Relaxed structures: F-43m SiC(110) on Ama2 Sr2GeSe4(100)

6 cells of SiC(110) on 2 of Sr2GeSe4(100), with [1-1-1] along [001]; the film is strained by −0.9% and −1.3% in the plane and +0.4% along its normal. The learned potential PET-MAD placed the film on the substrate, for up to three pairs of terminations. DFT then relaxed up to 6 Å on each side of the interface, with the rest of the substrate held and the rest of the film rigid, and the same atoms of each slab alone.

The interface (72 C, 8 Ge, 32 Se, 72 Si and 16 Sr atoms), relaxed in r2SCAN+rVV10:
200
Lattice="4.2842 6.0814 0 -8.6325 6.0814 0 0 0 51.84" pbc="T T F"
Sr -8.513 6.021 6.672
Se 1.458 6.851 6.911
Se -5.486 6.53 6.988
Se -2.142 7.583 8.466
Se -2.486 4.255 8.691
Ge -4.462 7.771 8.725
Ge -2.149 1.953 8.841
Se -4.857 10.132 8.805
Se 0.225 1.731 8.918
Sr 0.637 4.69 8.974
Sr -5.51 4.27 9.199
Se -5.17 6.9 10.814
Se 1.234 7.047 10.814
Sr -2.142 6.195 11.285
Sr -4.351 12.145 11.364
Se -0.351 3.495 11.99
Se -2.526 9.577 11.99
Sr -2.434 2.212 13.938
Ge -6.107 4.638 13.938
Ge 0.352 4.638 13.938
Se -3.778 5.083 13.938
Se 2.68 5.083 13.938
Se -7.174 6.765 13.938
Se -0.715 6.765 13.938
Sr -4.608 8.293 13.938
Se -0.351 3.495 15.886
Se -2.526 9.577 15.886
Sr 0.001 0.002 16.512
Sr -2.173 6.083 16.512
Se -5.223 6.927 17.137
Se 1.236 6.927 17.137
Se 0.153 1.604 19.085
Ge -2.209 1.893 19.085
Se -2.574 4.235 19.085
Sr -5.73 4.534 19.085
Sr 0.728 4.534 19.085
Se -2.021 7.685 19.085
Ge -4.383 7.974 19.085
Se -4.748 10.316 19.085
Se -5.223 6.927 21.033
Se 1.236 6.927 21.033
Sr -2.204 5.975 21.572
Sr -0.073 0.519 22.003
Se 0.041 3.625 22.436
Se -2.893 9.923 22.388
Sr -5.685 9.064 23.206
Se -3.682 4.383 23.713
Se -0.767 7.105 23.834
Ge -5.957 4.583 24.26
Ge 0.363 5.16 24.273
Se 2.667 5.62 24.681
Se -6.558 6.746 24.964
Sr -2.891 2.177 25.782
Sr -3.375 6.496 25.818
Se -1.743 9.015 26.082
Se -0.508 4.141 26.226
C 0.528 7.058 28.128
C -0.941 1.977 28.206
C 1.933 3.045 28.231
C -5.203 5.178 28.196
Si -0.605 5.631 28.186
C -2.357 6.109 28.204
Si -2.087 9.864 28.217
C -3.851 10.225 28.226
Si 0.811 1.702 28.434
Si -3.521 4.812 28.533
Si 2.231 6.713 28.491
Si -4.97 8.898 28.48
Si -1.285 3.045 29.71
C -3.077 3.53 29.746
Si 1.555 4.058 29.725
C -0.228 4.567 29.707
Si -5.585 6.141 29.718
Si -2.718 7.151 29.7
Si 0.119 8.101 29.658
C -1.653 8.669 29.664
Si -4.186 11.171 29.742
C 2.649 5.555 29.81
C -7.39 6.599 29.763
C -4.512 7.65 29.759
Si 0.87 1.55 31.325
C -0.93 2.058 31.297
C 1.933 3.075 31.311
Si -3.451 4.592 31.317
C -5.242 5.112 31.289
Si -0.587 5.593 31.272
C -2.377 6.124 31.279
Si 2.274 6.616 31.332
C 0.478 7.127 31.269
Si -4.894 8.66 31.326
Si -2.02 9.656 31.268
C -3.816 10.177 31.312
Si -1.287 3.065 32.839
C -3.085 3.572 32.841
Si 1.573 4.078 32.844
C -0.222 4.595 32.831
Si -5.604 6.101 32.839
C -7.399 6.615 32.849
Si -2.733 7.118 32.832
C -4.533 7.628 32.845
Si 0.122 8.125 32.825
C -1.667 8.648 32.825
Si -4.181 11.171 32.846
C 2.649 5.601 32.853
Si 0.869 1.544 34.385
C -0.928 2.058 34.385
C 1.939 3.072 34.385
Si -3.448 4.585 34.385
C -5.244 5.099 34.385
Si -0.581 5.599 34.385
C -2.377 6.113 34.385
Si 2.286 6.612 34.385
C 0.49 7.126 34.385
Si -4.897 8.639 34.385
Si -2.03 9.653 34.385
C -3.827 10.167 34.385
Si -1.29 3.065 35.93
C -3.086 3.579 35.93
Si 1.577 4.078 35.93
C -0.219 4.593 35.93
C 2.648 5.606 35.93
Si -5.606 6.106 35.93
C -7.402 6.62 35.93
Si -2.739 7.119 35.93
C -4.535 7.633 35.93
Si 0.128 8.133 35.93
C -1.668 8.647 35.93
Si -4.188 11.173 35.93
Si 0.869 1.544 37.475
C -0.928 2.058 37.475
C 1.939 3.072 37.475
Si -3.448 4.585 37.475
C -5.244 5.099 37.475
Si -0.581 5.599 37.475
C -2.377 6.113 37.475
Si 2.286 6.612 37.475
C 0.49 7.126 37.475
Si -4.897 8.639 37.475
Si -2.03 9.653 37.475
C -3.827 10.167 37.475
Si -1.29 3.065 39.02
C -3.086 3.579 39.02
Si 1.577 4.078 39.02
C -0.219 4.593 39.02
C 2.648 5.606 39.02
Si -5.606 6.106 39.02
C -7.402 6.62 39.02
Si -2.739 7.119 39.02
C -4.535 7.633 39.02
Si 0.128 8.133 39.02
C -1.668 8.647 39.02
Si -4.188 11.173 39.02
Si 0.871 1.542 40.565
C -0.925 2.056 40.558
C 1.942 3.069 40.558
Si -3.445 4.582 40.565
C -5.241 5.096 40.558
Si -0.578 5.596 40.565
C -2.374 6.11 40.558
Si 2.289 6.609 40.565
C 0.492 7.123 40.558
Si -4.894 8.636 40.565
Si -2.028 9.65 40.565
C -3.824 10.164 40.558
Si -1.29 3.067 42.082
C -3.087 3.582 42.111
Si 1.576 4.08 42.082
C -0.221 4.596 42.111
C 2.646 5.609 42.111
Si -5.607 6.108 42.082
C -7.404 6.623 42.111
Si -2.74 7.121 42.082
C -4.537 7.636 42.111
Si 0.127 8.135 42.082
C -1.67 8.65 42.111
Si -4.189 11.175 42.082
Si 0.87 1.543 43.696
C -0.919 2.035 43.654
C 1.948 3.048 43.654
Si -3.446 4.583 43.696
C -5.235 5.075 43.654
Si -0.579 5.597 43.696
C -2.368 6.089 43.654
Si 2.288 6.611 43.696
C 0.499 7.103 43.654
Si -4.895 8.638 43.696
Si -2.028 9.651 43.696
C -3.818 10.143 43.654
Si -1.364 3.273 44.943
Si 1.503 4.287 44.943
Si -5.68 6.314 44.943
Si -2.813 7.328 44.943
Si 0.053 8.341 44.943
Si -4.263 11.382 44.943
C -3.074 3.554 45.19
C -0.207 4.567 45.19
C 2.66 5.581 45.19
C -7.39 6.594 45.19
C -4.523 7.608 45.19
C -1.657 8.622 45.19

The strained slab of F-43m SiC(110) alone (72 C and 72 Si atoms), relaxed in r2SCAN+rVV10:
144
Lattice="4.2842 6.0814 0 -8.6325 6.0814 0 0 0 30.24" pbc="T T F"
C -0.942 2.041 6.616
C 1.924 3.055 6.616
C -5.258 5.082 6.616
C -2.392 6.096 6.616
C 0.475 7.109 6.616
C -3.841 10.15 6.616
Si 0.778 1.737 6.856
Si -3.538 4.777 6.856
Si -0.671 5.791 6.856
Si 2.196 6.805 6.856
Si -4.987 8.832 6.856
Si -2.12 9.846 6.856
Si -1.309 3.061 8.114
Si 1.557 4.075 8.114
Si -5.626 6.102 8.114
Si -2.759 7.116 8.114
Si 0.108 8.129 8.114
Si -4.208 11.17 8.114
C -3.099 3.556 8.158
C -0.232 4.57 8.158
C 2.634 5.584 8.158
C -7.415 6.597 8.158
C -4.549 7.611 8.158
C -1.682 8.625 8.158
Si 0.844 1.551 9.726
C -0.953 2.066 9.708
C 1.914 3.079 9.709
Si -3.472 4.592 9.726
C -5.269 5.107 9.708
Si -0.605 5.606 9.726
C -2.402 6.121 9.708
Si 2.262 6.619 9.726
C 0.465 7.134 9.708
Si -4.921 8.645 9.726
Si -2.055 9.659 9.726
C -3.852 10.174 9.708
Si -1.309 3.062 11.253
C -3.106 3.576 11.258
Si 1.557 4.075 11.253
C -0.239 4.59 11.258
C 2.627 5.603 11.258
Si -5.626 6.102 11.253
C -7.423 6.617 11.258
Si -2.759 7.116 11.253
C -4.556 7.63 11.258
Si 0.108 8.13 11.253
C -1.689 8.644 11.258
Si -4.208 11.17 11.253
Si 0.848 1.545 12.802
C -0.949 2.059 12.801
C 1.918 3.073 12.801
Si -3.469 4.586 12.802
C -5.265 5.1 12.801
Si -0.602 5.599 12.802
C -2.398 6.113 12.801
Si 2.265 6.613 12.802
C 0.469 7.127 12.801
Si -4.918 8.64 12.802
Si -2.051 9.653 12.802
C -3.848 10.168 12.801
Si -1.311 3.065 14.346
C -3.107 3.579 14.346
Si 1.556 4.079 14.346
C -0.24 4.593 14.346
C 2.627 5.607 14.346
Si -5.627 6.106 14.346
C -7.423 6.62 14.346
Si -2.76 7.12 14.346
C -4.556 7.634 14.346
Si 0.107 8.133 14.346
C -1.689 8.647 14.346
Si -4.209 11.174 14.346
Si 0.848 1.545 15.891
C -0.949 2.059 15.891
C 1.918 3.073 15.891
Si -3.469 4.586 15.891
C -5.265 5.1 15.891
Si -0.602 5.599 15.891
C -2.398 6.113 15.891
Si 2.265 6.613 15.891
C 0.469 7.127 15.891
Si -4.918 8.64 15.891
Si -2.051 9.653 15.891
C -3.848 10.168 15.891
Si -1.311 3.065 17.436
C -3.107 3.579 17.436
Si 1.556 4.079 17.436
C -0.24 4.593 17.436
C 2.627 5.607 17.436
Si -5.627 6.106 17.436
C -7.423 6.62 17.436
Si -2.76 7.12 17.436
C -4.556 7.634 17.436
Si 0.107 8.133 17.436
C -1.689 8.647 17.436
Si -4.209 11.174 17.436
Si 0.85 1.542 18.981
C -0.946 2.056 18.974
C 1.921 3.07 18.974
Si -3.466 4.583 18.981
C -5.262 5.097 18.974
Si -0.599 5.596 18.981
C -2.395 6.11 18.974
Si 2.268 6.61 18.981
C 0.471 7.124 18.974
Si -4.915 8.637 18.981
Si -2.049 9.651 18.981
C -3.845 10.165 18.974
Si -1.311 3.068 20.498
C -3.108 3.583 20.527
Si 1.555 4.081 20.498
C -0.242 4.596 20.527
C 2.625 5.61 20.527
Si -5.628 6.108 20.498
C -7.425 6.623 20.527
Si -2.761 7.122 20.498
C -4.558 7.637 20.527
Si 0.106 8.135 20.498
C -1.691 8.65 20.527
Si -4.21 11.176 20.498
Si 0.849 1.543 22.112
C -0.94 2.035 22.07
C 1.927 3.049 22.07
Si -3.467 4.584 22.112
C -5.256 5.076 22.07
Si -0.6 5.598 22.112
C -2.389 6.09 22.07
Si 2.267 6.611 22.112
C 0.478 7.103 22.07
Si -4.916 8.638 22.112
Si -2.049 9.652 22.112
C -3.839 10.144 22.07
Si -1.385 3.274 23.359
Si 1.482 4.288 23.359
Si -5.701 6.315 23.359
Si -2.834 7.328 23.359
Si 0.032 8.342 23.359
Si -4.284 11.383 23.359
C -3.095 3.554 23.607
C -0.228 4.568 23.607
C 2.639 5.582 23.607
C -7.411 6.595 23.607
C -4.544 7.609 23.607
C -1.678 8.622 23.607
